Relaxed structures from a DFT study of a vacancy of Al in AlN (P63mc)

They can include metastable forms and reference structures, such as a clean host or a free molecule. Learned potentials proposed many of the starting structures, and made any amorphous part.

A periodic cell (Al149N150, charge -1, net moment 2 μB), relaxed in DD-r2SCAN (23.6% exact exchange):
299
Lattice="15.468 0 0 -7.734 13.3956 0 0 0 14.8518" pbc="T T T"
Al -0.004 1.785 0.001
Al 3.086 1.794 0.002
Al 9.283 1.787 0
Al 12.373 1.783 0
Al -1.541 4.456 0
Al 1.549 4.456 0.002
Al 10.828 4.458 -0.001
Al -3.068 7.093 0.018
Al 4.642 9.826 0
Al 7.728 9.829 -0.001
Al -4.673 9.873 0.018
Al -6.193 12.514 0
Al 6.183 12.504 0
N -0.004 1.785 1.894
N 3.084 1.793 1.897
N 6.186 1.79 1.891
N 9.288 1.794 1.894
N 12.375 1.786 1.893
N -1.548 4.459 1.894
N 1.547 4.455 1.897
N 4.64 4.466 1.892
N 7.736 4.468 1.892
N 10.829 4.464 1.892
N -3.093 7.131 1.897
N 0.005 7.117 1.899
N 3.096 7.143 1.891
N 6.189 7.146 1.892
N 9.283 7.147 1.892
N -4.652 9.832 1.897
N 1.565 9.83 1.895
N 4.65 9.827 1.894
N 7.732 9.827 1.892
N -6.194 12.506 1.894
N -3.115 12.522 1.899
N 0.014 12.517 1.895
N 3.098 12.506 1.893
N 6.187 12.505 1.893
N -1.555 9.82 2.119
Al 0.042 8.905 2.431
Al -1.549 11.66 2.431
Al 1.544 0.896 2.477
Al 4.634 0.904 2.47
Al 7.738 0.899 2.466
Al 10.827 0.892 2.474
Al 13.919 0.893 2.477
Al 0 3.569 2.477
Al 3.094 3.573 2.478
Al 6.187 3.573 2.471
Al 9.281 3.573 2.476
Al 12.375 3.569 2.476
Al -1.537 6.245 2.48
Al 1.552 6.242 2.47
Al 10.824 6.244 2.477
Al 4.64 6.252 2.471
Al 7.734 6.252 2.473
Al -3.138 8.906 2.478
Al 3.1 8.932 2.466
Al 6.187 8.932 2.476
Al 9.271 8.932 2.477
Al -4.642 11.622 2.48
Al 1.547 11.61 2.466
Al 4.639 11.611 2.474
Al 7.731 11.613 2.476
N 0.005 8.925 4.349
N -1.549 11.618 4.349
N 1.544 0.894 4.369
N 4.638 0.9 4.365
N 7.734 0.899 4.362
N 10.828 0.894 4.367
N 13.92 0.893 4.369
N -0.001 3.571 4.369
N 3.094 3.574 4.37
N 6.188 3.575 4.365
N 9.28 3.575 4.368
N 12.373 3.571 4.368
N -1.549 6.247 4.37
N 1.551 6.247 4.365
N 10.826 6.25 4.368
N 4.643 6.251 4.365
N 7.734 6.252 4.366
N -3.105 8.925 4.368
N 3.099 8.929 4.362
N 6.188 8.93 4.368
N 9.278 8.931 4.367
N -4.646 11.611 4.37
N 1.549 11.612 4.363
N 4.641 11.61 4.367
N 7.732 11.61 4.368
Al 6.187 1.788 4.947
Al 9.279 1.786 4.949
Al 0.003 7.145 4.94
Al 3.094 7.145 4.947
Al -1.543 9.827 4.924
Al 1.547 9.824 4.936
Al 4.639 9.823 4.949
Al -3.093 12.506 4.94
Al 0 12.504 4.936
Al 3.091 12.502 4.948
Al -0.002 1.786 4.953
Al 3.093 1.788 4.951
Al 12.372 1.785 4.952
Al -1.547 4.463 4.952
Al 1.547 4.465 4.951
Al 4.641 4.467 4.95
Al 7.733 4.466 4.951
Al 10.826 4.464 4.952
Al -3.094 7.14 4.953
Al 6.186 7.144 4.951
Al 9.279 7.144 4.951
Al -4.645 9.827 4.953
Al 7.731 9.825 4.952
Al -6.19 12.505 4.952
Al 6.185 12.503 4.952
N -0.002 1.786 6.843
N 3.092 1.787 6.842
N 6.186 1.788 6.838
N 9.28 1.787 6.84
N 12.373 1.786 6.843
N -1.548 4.463 6.841
N 1.546 4.465 6.842
N 4.64 4.466 6.842
N 7.733 4.466 6.842
N 10.826 4.465 6.842
N -3.095 7.144 6.841
N 0 7.144 6.831
N 3.094 7.144 6.838
N 6.187 7.144 6.842
N 9.279 7.144 6.841
N -4.643 9.824 6.841
N -1.548 9.824 6.82
N 1.546 9.823 6.829
N 4.64 9.824 6.84
N 7.732 9.824 6.842
N -6.191 12.504 6.841
N -3.095 12.504 6.831
N -0.001 12.504 6.829
N 3.093 12.503 6.839
N 6.185 12.503 6.843
Al 1.546 0.894 7.427
Al 4.641 0.892 7.424
Al 7.732 0.89 7.424
Al 10.825 0.891 7.426
Al 13.919 0.893 7.428
Al 0 3.573 7.427
Al 3.093 3.573 7.427
Al 6.186 3.571 7.428
Al 9.279 3.571 7.428
Al 12.373 3.572 7.428
Al -1.544 6.252 7.421
Al 1.545 6.254 7.424
Al 4.638 6.252 7.428
Al 7.732 6.251 7.428
Al 10.826 6.251 7.426
Al -3.089 8.934 7.421
Al -0.002 8.932 7.415
Al 3.089 8.931 7.424
Al 6.184 8.931 7.428
Al 9.279 8.931 7.426
Al -4.639 11.613 7.421
Al -1.547 11.608 7.415
Al 1.543 11.608 7.419
Al 4.637 11.609 7.426
Al 7.732 11.61 7.428
N 1.545 0.894 9.316
N 4.64 0.893 9.312
N 7.731 0.892 9.312
N 10.825 0.892 9.316
N 13.919 0.893 9.317
N -0.001 3.572 9.316
N 3.093 3.573 9.316
N 6.186 3.571 9.318
N 9.279 3.571 9.318
N 12.373 3.572 9.317
N -1.546 6.249 9.307
N 1.546 6.252 9.312
N 4.638 6.252 9.318
N 7.733 6.251 9.319
N 10.825 6.25 9.314
N -3.092 8.932 9.311
N -0.002 8.931 9.3
N 3.09 8.93 9.312
N 6.185 8.931 9.318
N 9.277 8.93 9.314
N -4.643 11.613 9.307
N -1.548 11.609 9.3
N 1.544 11.609 9.306
N 4.638 11.609 9.316
N 7.732 11.61 9.317
Al -0.001 1.786 9.902
Al 3.095 1.785 9.903
Al 6.186 1.781 9.907
Al 9.276 1.782 9.904
Al 12.371 1.785 9.903
Al -1.547 4.467 9.902
Al 1.546 4.469 9.903
Al 4.639 4.465 9.905
Al 7.732 4.464 9.905
Al 10.826 4.464 9.903
Al -3.09 7.143 9.891
Al 3.088 7.147 9.907
Al 6.184 7.145 9.905
Al 9.281 7.145 9.904
Al -0.002 7.151 9.905
Al -4.641 9.828 9.891
Al -1.538 9.829 9.909
Al 1.538 9.823 9.908
Al 4.633 9.823 9.904
Al 7.732 9.824 9.903
Al -6.186 12.503 9.902
Al -3.089 12.499 9.905
Al -0.006 12.497 9.908
Al 3.086 12.499 9.903
Al 6.183 12.502 9.903
N -0.003 1.785 11.791
N 3.092 1.786 11.79
N 6.186 1.784 11.795
N 9.278 1.785 11.792
N 12.372 1.785 11.792
N -1.549 4.462 11.791
N 1.545 4.465 11.79
N 4.64 4.466 11.794
N 7.733 4.466 11.794
N 10.826 4.465 11.792
N -3.092 7.139 11.776
N -0.006 7.14 11.781
N 3.09 7.146 11.795
N 6.187 7.144 11.794
N 9.282 7.146 11.795
N -4.645 9.829 11.776
N -1.544 9.826 11.787
N 1.543 9.827 11.784
N 4.638 9.823 11.792
N 7.732 9.824 11.792
N -6.192 12.504 11.791
N -3.101 12.501 11.781
N 0 12.499 11.784
N 3.092 12.503 11.791
N 6.184 12.502 11.792
Al -3.076 8.941 12.328
Al 1.547 0.895 12.376
Al 4.64 0.882 12.388
Al 7.73 0.878 12.39
Al 10.822 0.889 12.378
Al 13.919 0.893 12.376
Al 0.001 3.573 12.376
Al 3.091 3.572 12.379
Al 6.185 3.568 12.381
Al 9.279 3.569 12.378
Al 12.374 3.571 12.377
Al -1.541 6.254 12.374
Al 1.536 6.258 12.388
Al 4.635 6.253 12.381
Al 7.734 6.252 12.379
Al 10.834 6.254 12.375
Al 3.078 8.936 12.39
Al 6.182 8.932 12.378
Al 9.285 8.936 12.375
Al -4.636 11.615 12.374
Al 1.535 11.604 12.383
Al 4.634 11.608 12.378
Al 7.732 11.611 12.377
Al -0.013 8.935 12.454
Al -1.55 11.598 12.454
N -3.304 8.81 14.192
N 1.538 0.899 14.268
N 4.615 0.924 14.273
N 7.751 0.914 14.275
N 10.832 0.895 14.269
N 13.919 0.893 14.268
N 0 3.563 14.268
N 3.093 3.573 14.268
N 6.188 3.576 14.271
N 9.284 3.577 14.268
N 12.375 3.568 14.269
N -1.54 6.229 14.266
N 1.56 6.215 14.273
N 10.83 6.243 14.269
N 4.643 6.252 14.271
N 7.738 6.255 14.271
N 0.12 8.839 14.258
N 3.12 8.936 14.275
N 6.192 8.932 14.268
N 9.274 8.938 14.269
N -4.657 11.628 14.266
N 1.553 11.614 14.269
N 4.643 11.614 14.269
N 7.73 11.614 14.269
N -1.567 11.761 14.258
Al 6.186 1.775 14.844
Al 4.638 4.465 14.85
Al 7.734 4.465 14.85
Al 6.186 7.146 14.85
Al 9.287 7.149 14.85
Al 0.011 7.156 14.844
Al 3.083 7.15 14.844
Al 1.513 9.811 14.84
Al -3.078 12.508 14.844
Al -0.028 12.481 14.84
Al 3.085 12.499 14.85

A periodic cell (Al149N150, charge -2, net moment 1 μB), relaxed in DD-r2SCAN (23.6% exact exchange):
299
Lattice="15.468 0 0 -7.734 13.3956 0 0 0 14.8518" pbc="T T T"
Al 0.003 1.782 0.004
Al 3.091 1.781 0.006
Al 6.181 1.784 0.003
Al 9.278 1.787 0.003
Al 12.375 1.785 0.003
Al -1.549 4.466 0.003
Al 1.546 4.464 0.005
Al 4.639 4.465 0.005
Al 7.732 4.47 0.003
Al 10.824 4.469 0.001
Al -0.003 7.146 0.004
Al 3.094 7.145 0.005
Al 6.19 7.148 0.006
Al 1.545 9.824 0.003
Al 4.645 9.822 0.004
Al -0.005 12.503 0.001
Al 3.094 12.501 0.003
Al 6.192 12.499 0.001
N -0.002 1.787 1.891
N 3.091 1.784 1.894
N 6.186 1.787 1.89
N 9.28 1.786 1.892
N 12.373 1.786 1.892
N -1.55 4.466 1.893
N 1.545 4.466 1.895
N 4.638 4.466 1.894
N 7.732 4.465 1.89
N 10.826 4.462 1.89
N -3.099 7.141 1.865
N -0.005 7.147 1.895
N 3.091 7.145 1.895
N 6.188 7.147 1.894
N 9.284 7.136 1.86
N -4.65 9.829 1.863
N -1.547 9.829 1.865
N 1.544 9.824 1.893
N 4.638 9.824 1.891
N 7.728 9.831 1.861
N -6.197 12.503 1.861
N -3.085 12.503 1.86
N 0.002 12.504 1.89
N 3.092 12.503 1.893
N 6.183 12.504 1.888
Al -3.121 8.946 2.419
Al 1.548 0.873 2.489
Al 4.636 0.876 2.488
Al 7.729 0.894 2.477
Al 10.826 0.893 2.477
Al 13.924 0.889 2.479
Al -0.002 3.569 2.479
Al 3.092 3.566 2.482
Al 6.187 3.572 2.48
Al 9.277 3.575 2.477
Al 12.37 3.573 2.478
Al -1.561 6.258 2.475
Al 1.542 6.253 2.481
Al 4.645 6.255 2.482
Al 7.746 6.263 2.488
Al 10.817 6.261 2.47
Al -0.013 8.938 2.475
Al 3.095 8.933 2.479
Al 6.205 8.939 2.489
Al 9.282 8.935 2.53
Al -4.644 11.605 2.53
Al -1.561 11.613 2.47
Al 1.543 11.611 2.478
Al 4.644 11.608 2.479
Al 7.745 11.603 2.475
N -2.881 8.807 4.277
N 9.129 8.826 4.311
N -4.626 11.792 4.312
N 1.522 0.918 4.372
N 4.665 0.926 4.371
N 7.74 0.899 4.368
N 10.826 0.893 4.368
N 13.913 0.895 4.369
N -0.008 3.579 4.369
N 3.09 3.576 4.37
N 6.186 3.572 4.369
N 9.278 3.563 4.368
N 12.37 3.569 4.37
N -1.555 6.246 4.368
N 7.717 6.212 4.371
N 10.819 6.233 4.361
N 1.539 6.255 4.371
N 4.635 6.252 4.37
N 0 8.939 4.368
N 3.083 8.933 4.369
N 6.153 8.938 4.372
N -1.536 11.625 4.361
N 1.547 11.614 4.37
N 4.634 11.615 4.369
N 7.725 11.614 4.36
Al 3.091 1.771 4.943
Al 4.64 4.465 4.95
Al 6.199 7.153 4.943
Al 9.267 7.171 4.945
Al 7.776 9.808 4.939
Al -6.153 12.474 4.939
Al -3.124 12.5 4.945
Al 6.198 12.496 4.949
Al -0.005 1.787 4.953
Al 6.19 1.792 4.956
Al 9.281 1.785 4.954
Al 12.373 1.784 4.953
Al -1.552 4.463 4.953
Al 1.543 4.465 4.951
Al 7.729 4.459 4.956
Al 10.818 4.463 4.953
Al -3.126 7.104 4.982
Al 3.092 7.147 4.951
Al -0.013 7.151 4.952
Al 1.546 9.828 4.953
Al 4.637 9.826 4.953
Al -1.528 9.871 4.982
Al -0.004 12.511 4.953
Al 3.094 12.504 4.953
N -0.008 1.792 6.846
N 3.092 1.79 6.842
N 6.193 1.792 6.849
N 9.282 1.785 6.846
N 12.371 1.786 6.845
N -1.549 4.464 6.845
N 1.543 4.467 6.844
N 4.638 4.466 6.844
N 7.731 4.457 6.849
N 10.826 4.461 6.847
N -0.003 7.145 6.845
N 3.09 7.145 6.844
N 6.183 7.143 6.842
N 9.275 7.124 6.848
N 1.547 9.825 6.845
N 4.631 9.826 6.846
N 7.722 9.826 6.844
N -6.195 12.511 6.844
N -3.08 12.517 6.848
N 0.002 12.505 6.847
N 3.092 12.504 6.845
N 6.183 12.505 6.844
N -3.093 7.132 6.854
N -1.536 9.828 6.854
N -4.624 9.813 7.17
Al 1.545 0.885 7.416
Al 4.64 0.891 7.42
Al 7.732 0.894 7.428
Al 10.827 0.893 7.428
Al 13.922 0.89 7.424
Al -0.002 3.571 7.427
Al 3.092 3.569 7.422
Al 6.185 3.573 7.429
Al 9.278 3.573 7.428
Al 12.371 3.573 7.427
Al -1.55 6.25 7.432
Al 1.544 6.252 7.425
Al 4.641 6.253 7.422
Al 7.735 6.252 7.42
Al 10.817 6.258 7.431
Al -3.103 8.935 7.444
Al -0.001 8.933 7.432
Al 3.093 8.932 7.427
Al 6.193 8.935 7.415
Al 9.299 8.938 7.394
Al -4.638 11.589 7.394
Al -1.559 11.615 7.431
Al 1.544 11.611 7.427
Al 4.643 11.61 7.424
Al 7.745 11.603 7.414
N 1.54 0.907 9.313
N 4.645 0.908 9.317
N 7.735 0.895 9.321
N 10.826 0.893 9.32
N 13.917 0.895 9.318
N -0.001 3.574 9.319
N 3.091 3.576 9.316
N 6.184 3.574 9.321
N 9.279 3.569 9.321
N 12.374 3.57 9.32
N -1.539 6.24 9.323
N 7.723 6.239 9.317
N 10.828 6.246 9.325
N 1.546 6.251 9.319
N 4.635 6.25 9.316
N 0.013 8.929 9.323
N 3.091 8.93 9.319
N 6.171 8.928 9.313
N 9.231 8.901 9.332
N -1.542 11.611 9.325
N 1.548 11.61 9.32
N 4.636 11.611 9.318
N 7.728 11.612 9.315
N -4.64 11.666 9.332
N -3.037 8.897 9.354
Al -4.643 9.824 9.737
Al -0.001 1.787 9.898
Al 3.091 1.786 9.894
Al 6.186 1.789 9.901
Al 9.28 1.786 9.903
Al 12.374 1.785 9.902
Al -1.546 4.461 9.904
Al 1.546 4.465 9.901
Al 4.638 4.466 9.9
Al 7.73 4.464 9.901
Al 10.826 4.465 9.901
Al -3.088 7.137 9.91
Al -0.001 7.144 9.902
Al 3.093 7.144 9.901
Al 6.186 7.146 9.894
Al 9.27 7.143 9.896
Al -1.538 9.821 9.91
Al 1.55 9.824 9.904
Al 4.639 9.823 9.898
Al 7.727 9.819 9.89
Al -6.187 12.51 9.89
Al -3.098 12.512 9.896
Al -0.001 12.503 9.901
Al 3.094 12.503 9.902
Al 6.189 12.501 9.895
N -4.641 9.823 11.723
N -0.004 1.789 11.791
N 3.092 1.79 11.787
N 6.188 1.789 11.793
N 9.281 1.786 11.795
N 12.372 1.786 11.794
N -1.547 4.462 11.795
N 1.545 4.466 11.794
N 4.638 4.466 11.794
N 7.732 4.462 11.793
N 10.826 4.458 11.792
N -3.092 7.132 11.799
N 0.001 7.143 11.794
N 3.092 7.144 11.794
N 6.183 7.143 11.787
N 9.277 7.132 11.788
N -1.536 9.828 11.799
N 1.549 9.825 11.795
N 4.636 9.824 11.791
N 7.721 9.827 11.784
N -6.198 12.511 11.784
N -3.086 12.511 11.788
N 0.005 12.506 11.792
N 3.092 12.504 11.794
N 6.18 12.506 11.787
Al -3.11 8.939 12.337
Al 9.29 8.938 12.33
Al -4.643 11.597 12.33
Al 1.546 0.891 12.372
Al 4.638 0.893 12.373
Al 7.732 0.894 12.378
Al 10.827 0.893 12.379
Al 13.921 0.892 12.376
Al -0.001 3.57 12.379
Al 3.092 3.57 12.378
Al 6.186 3.573 12.378
Al 9.278 3.573 12.378
Al 12.373 3.571 12.379
Al 10.823 6.249 12.37
Al -1.548 6.25 12.378
Al 1.546 6.251 12.38
Al 4.641 6.252 12.378
Al 7.732 6.253 12.373
Al 0 8.931 12.378
Al 3.094 8.931 12.379
Al 6.188 8.931 12.372
Al -1.548 11.614 12.37
Al 1.546 11.611 12.379
Al 4.641 11.609 12.376
Al 7.733 11.61 12.365
N -3.099 8.933 14.242
N 9.279 8.932 14.228
N -4.643 11.609 14.228
N 7.729 11.612 14.249
N 1.546 0.897 14.259
N 4.638 0.898 14.26
N 7.733 0.894 14.267
N 10.826 0.893 14.269
N 13.92 0.894 14.266
N -0.001 3.572 14.27
N 3.092 3.572 14.27
N 6.185 3.573 14.268
N 9.278 3.572 14.267
N 12.373 3.571 14.269
N -1.544 6.249 14.266
N 10.825 6.245 14.254
N 1.546 6.251 14.271
N 4.639 6.252 14.27
N 7.728 6.25 14.26
N 0.003 8.928 14.266
N 3.093 8.931 14.27
N 6.183 8.928 14.259
N -1.543 11.614 14.254
N 1.546 11.61 14.269
N 4.639 11.61 14.266
Al -3.101 7.148 14.831
Al 9.28 7.154 14.84
Al -4.653 9.83 14.837
Al -1.554 9.827 14.831
Al 7.74 9.824 14.84
Al -6.185 12.496 14.84
Al -3.103 12.498 14.84

A periodic cell (Al149N150, charge -3), relaxed in DD-r2SCAN (23.6% exact exchange):
299
Lattice="15.468 0 0 -7.734 13.3956 0 0 0 14.8518" pbc="T T T"
Al -0.01 1.781 -0.001
Al 3.092 1.789 0.003
Al 6.194 1.781 -0.001
Al -1.542 4.468 0.004
Al 1.547 4.464 0.003
Al 4.637 4.464 0.003
Al 7.727 4.468 0.004
Al -3.092 7.143 -0.001
Al 0 7.139 0.004
Al 6.185 7.138 0.004
Al 9.276 7.143 -0.001
Al 3.092 7.154 -0.001
Al -4.642 9.827 0
Al -6.184 12.507 0.004
Al -3.1 12.507 0.004
N 0.005 1.79 1.896
N 3.092 1.789 1.897
N 6.18 1.79 1.896
N 9.265 1.8 1.895
N 12.388 1.8 1.894
N -1.54 4.471 1.898
N 1.548 4.464 1.897
N 4.636 4.464 1.897
N 7.724 4.471 1.898
N 10.826 4.468 1.892
N -3.094 7.144 1.895
N -0.002 7.135 1.898
N 3.092 7.138 1.896
N 6.187 7.135 1.898
N 9.279 7.144 1.894
N -4.642 9.825 1.894
N -1.55 9.823 1.893
N 1.541 9.804 1.894
N 4.644 9.804 1.894
N 7.735 9.823 1.892
N -6.179 12.507 1.898
N -3.104 12.507 1.899
N -0.021 12.509 1.895
N 6.205 12.509 1.894
N 3.092 12.503 2.342
Al 10.826 0.892 2.45
Al 1.547 11.611 2.45
Al 4.638 11.611 2.45
Al 1.544 0.894 2.475
Al 4.641 0.894 2.475
Al 7.742 0.887 2.466
Al 13.91 0.888 2.466
Al -0.002 3.57 2.475
Al 3.092 3.572 2.478
Al 6.186 3.57 2.475
Al 9.277 3.567 2.467
Al 12.375 3.567 2.467
Al 10.826 6.248 2.471
Al -1.547 6.251 2.478
Al 1.547 6.253 2.475
Al 4.637 6.253 2.475
Al 7.731 6.251 2.478
Al -3.092 8.933 2.471
Al 0.004 8.931 2.467
Al 3.092 8.942 2.466
Al 6.18 8.931 2.467
Al 9.276 8.933 2.471
Al -4.642 11.611 2.478
Al -1.545 11.614 2.467
Al 7.729 11.614 2.467
N 1.549 0.895 4.37
N 4.635 0.895 4.37
N 7.727 0.897 4.367
N 13.926 0.897 4.367
N 10.826 0.977 4.385
N 0.002 3.575 4.37
N 3.092 3.572 4.371
N 6.182 3.575 4.37
N 9.271 3.591 4.365
N 12.381 3.591 4.365
N 1.545 6.247 4.37
N 4.639 6.247 4.37
N -1.55 6.253 4.371
N 7.734 6.252 4.371
N 10.826 6.256 4.366
N -3.098 8.929 4.366
N -0.013 8.914 4.365
N 3.092 8.924 4.367
N 6.198 8.914 4.365
N 9.283 8.929 4.366
N -4.642 11.608 4.371
N -1.568 11.608 4.365
N 1.473 11.568 4.384
N 4.712 11.568 4.384
N 7.753 11.608 4.365
Al 3.092 12.503 4.685
Al -0.004 1.785 4.947
Al 6.188 1.785 4.947
Al 9.279 1.797 4.945
Al 12.374 1.797 4.945
Al -1.547 4.468 4.95
Al 7.732 4.468 4.95
Al 10.826 4.464 4.943
Al -3.096 7.145 4.95
Al -0.003 7.143 4.95
Al 3.092 7.147 4.947
Al 6.188 7.143 4.95
Al 9.28 7.145 4.95
Al -4.642 9.823 4.95
Al -1.547 9.824 4.943
Al 1.536 9.818 4.945
Al 4.648 9.818 4.945
Al 7.732 9.824 4.943
Al -6.186 12.502 4.95
Al -3.097 12.502 4.95
Al -0.011 12.498 4.945
Al 6.196 12.498 4.945
Al 3.092 1.786 4.953
Al 1.545 4.465 4.953
Al 4.639 4.465 4.953
N 3.092 12.503 6.742
N 0.006 1.79 6.838
N 3.092 1.787 6.844
N 6.179 1.79 6.838
N 9.268 1.796 6.836
N 12.385 1.796 6.836
N -1.545 4.468 6.842
N 1.546 4.465 6.844
N 4.638 4.465 6.844
N 7.73 4.468 6.842
N 10.826 4.469 6.837
N -3.096 7.145 6.844
N -0.003 7.141 6.842
N 3.092 7.137 6.838
N 6.187 7.141 6.842
N 9.28 7.145 6.844
N -4.642 9.823 6.844
N -1.551 9.822 6.837
N 1.543 9.809 6.836
N 4.642 9.809 6.836
N 7.736 9.822 6.837
N -6.184 12.504 6.842
N -3.099 12.504 6.842
N -0.016 12.508 6.836
N 6.2 12.508 6.836
Al 1.544 0.893 7.427
Al 4.64 0.893 7.427
Al 7.733 0.893 7.417
Al 10.826 0.87 7.368
Al 13.92 0.893 7.417
Al -0.002 3.571 7.427
Al 3.092 3.572 7.43
Al 6.187 3.571 7.427
Al 9.281 3.57 7.424
Al 12.372 3.57 7.424
Al 10.826 6.249 7.429
Al -1.548 6.251 7.429
Al 1.546 6.253 7.427
Al 4.639 6.253 7.427
Al 7.732 6.251 7.429
Al -3.093 8.932 7.429
Al 0 8.933 7.424
Al 3.092 8.931 7.417
Al 6.184 8.933 7.424
Al 9.277 8.932 7.429
Al -4.642 11.61 7.429
Al -1.545 11.61 7.424
Al 1.566 11.622 7.368
Al 4.619 11.622 7.368
Al 7.73 11.61 7.424
N 1.546 0.893 9.316
N 4.638 0.893 9.316
N 7.728 0.896 9.299
N 10.826 0.889 9.271
N 13.925 0.896 9.299
N -0.001 3.573 9.316
N 3.092 3.572 9.319
N 6.185 3.573 9.316
N 9.28 3.576 9.31
N 12.372 3.576 9.31
N -1.548 6.252 9.319
N 1.545 6.251 9.316
N 4.639 6.251 9.316
N 7.733 6.252 9.319
N 10.826 6.251 9.32
N -3.095 8.931 9.32
N -0.005 8.929 9.31
N 3.092 8.925 9.299
N 6.19 8.929 9.31
N 9.279 8.931 9.32
N -4.642 11.61 9.319
N -1.551 11.607 9.31
N 1.549 11.612 9.271
N 4.636 11.612 9.271
N 7.736 11.607 9.31
Al -0.008 1.782 9.904
Al 3.092 1.784 9.906
Al 6.193 1.782 9.904
Al 9.288 1.775 9.889
Al 12.365 1.775 9.889
Al -1.553 4.461 9.907
Al 1.543 4.467 9.906
Al 4.641 4.467 9.906
Al 7.737 4.461 9.907
Al 10.826 4.458 9.91
Al -3.094 7.144 9.908
Al 9.279 7.144 9.909
Al 0 7.15 9.907
Al 3.092 7.153 9.904
Al 6.185 7.15 9.907
Al -4.642 9.824 9.909
Al -1.542 9.827 9.91
Al 1.551 9.836 9.889
Al 4.634 9.836 9.889
Al 7.726 9.827 9.91
Al -6.194 12.501 9.907
Al -3.089 12.501 9.907
Al 0.012 12.501 9.889
Al 3.092 12.503 9.897
Al 6.172 12.501 9.889
N 0.003 1.789 11.79
N 3.092 1.786 11.794
N 6.182 1.789 11.79
N 9.27 1.786 11.76
N 12.383 1.786 11.76
N -1.548 4.465 11.792
N 1.546 4.465 11.794
N 4.639 4.465 11.794
N 7.732 4.465 11.792
N 10.826 4.462 11.797
N -3.095 7.145 11.797
N -0.001 7.145 11.792
N 3.092 7.14 11.79
N 6.186 7.144 11.792
N 9.28 7.145 11.797
N -4.642 9.823 11.797
N -1.545 9.825 11.797
N 1.551 9.816 11.76
N 4.634 9.816 11.76
N 7.73 9.825 11.797
N -6.189 12.503 11.792
N -3.095 12.503 11.792
N -0.006 12.511 11.76
N 3.092 12.503 11.766
N 6.19 12.511 11.76
Al 1.541 0.892 12.381
Al 4.643 0.892 12.381
Al 7.746 0.885 12.375
Al 10.826 0.875 12.438
Al 13.906 0.885 12.375
Al 9.282 3.548 12.392
Al 12.37 3.548 12.392
Al -0.005 3.569 12.381
Al 3.092 3.572 12.379
Al 6.189 3.569 12.381
Al -1.545 6.25 12.383
Al 7.729 6.25 12.383
Al 10.826 6.244 12.386
Al 1.546 6.256 12.381
Al 4.638 6.256 12.381
Al -3.088 8.934 12.386
Al 0.018 8.945 12.392
Al 3.092 8.946 12.375
Al 6.167 8.945 12.392
Al 9.273 8.934 12.386
Al -4.642 11.613 12.383
Al -1.526 11.619 12.392
Al 1.561 11.619 12.438
Al 4.624 11.619 12.438
Al 7.71 11.619 12.392
N 10.826 1.105 14.212
N 1.362 11.504 14.212
N 4.823 11.504 14.212
N 1.552 0.9 14.271
N 4.632 0.9 14.271
N 7.718 0.902 14.262
N 13.935 0.902 14.261
N 0.008 3.575 14.271
N 3.092 3.572 14.27
N 6.176 3.575 14.271
N 9.25 3.604 14.274
N 12.402 3.604 14.274
N -1.545 6.25 14.272
N 1.548 6.242 14.271
N 4.636 6.242 14.271
N 7.73 6.25 14.272
N 10.826 6.252 14.274
N -3.096 8.93 14.274
N -0.014 8.89 14.274
N 3.092 8.913 14.261
N 6.199 8.89 14.274
N 9.28 8.93 14.274
N -4.642 11.613 14.272
N -1.59 11.619 14.274
N 7.774 11.619 14.274
Al 9.306 1.767 14.84
Al 12.347 1.767 14.84
Al 10.826 4.444 14.843
Al -1.53 9.834 14.843
Al 7.714 9.834 14.843
Al 1.549 9.856 14.84
Al 4.635 9.856 14.84
Al 0.028 12.49 14.84
Al 6.156 12.49 14.84
